Relaxed crystal structures

Na2ZnGeSe4 (Pc), relaxed in r2SCAN+rVV10:
{"group": "Pc", "cell": {"a": 6.315, "b": 6.258, "c": 11.942, "beta": 122.46}, "sites": [["Na", "2a", 0, 0.2412, 0], ["Na", "2a", 0.2739, 0.2674, 0.7534], ["Zn", "2a", 0.5649, 0.1889, 0.5003], ["Ge", "2a", 0.8248, 0.3221, 0.2505], ["Se", "2a", 0.2168, 0.2588, 0.2753], ["Se", "2a", 0.5056, 0.1855, 0.0427], ["Se", "2a", 0.7236, 0.3108, 0.7244], ["Se", "2a", 0.9089, 0.2296, 0.463]]}

Li2ZnGeSe4 (Pc), relaxed in r2SCAN+rVV10:
{"group": "Pc", "cell": {"a": 6.556, "b": 6.846, "c": 10.493, "beta": 128.46}, "sites": [["Li", "2a", 0, 0.1712, 0], ["Li", "2a", 0.2507, 0.3448, 0.7573], ["Zn", "2a", 0.5094, 0.1796, 0.5086], ["Ge", "2a", 0.7555, 0.3236, 0.2554], ["Se", "2a", 0.1181, 0.3103, 0.2574], ["Se", "2a", 0.4032, 0.1617, 0.0194], ["Se", "2a", 0.6328, 0.3506, 0.751], ["Se", "2a", 0.8693, 0.1755, 0.4945]]}

K2ZnSiSe4 (I-4), relaxed in r2SCAN+rVV10:
{"group": "I-4", "cell": {"a": 7.247, "c": 8.317}, "sites": [["K", "2a", 0, 0, 0], ["K", "2c", 0, 0.5, 0.25], ["Zn", "2d", 0, 0.5, 0.75], ["Si", "2b", 0, 0, 0.5], ["Se", "8g", 0.3478, 0.272, 0.1355]]}

Rb2ZnGeSe4 (P21), relaxed in r2SCAN+rVV10:
{"group": "P2_1", "cell": {"a": 7.164, "b": 9.13, "c": 7.237, "beta": 90.17}, "sites": [["Rb", "2a", 0.1977, 0, 0.2843], ["Rb", "2a", 0.2934, 0.8338, 0.7845], ["Zn", "2a", 0.2723, 0.2984, 0.724], ["Ge", "2a", 0.2338, 0.5415, 0.2224], ["Se", "2a", 0.0214, 0.1788, 0.8973], ["Se", "2a", 0.1251, 0.3523, 0.418], ["Se", "2a", 0.3878, 0.4833, 0.9399], ["Se", "2a", 0.4603, 0.6638, 0.4048]]}
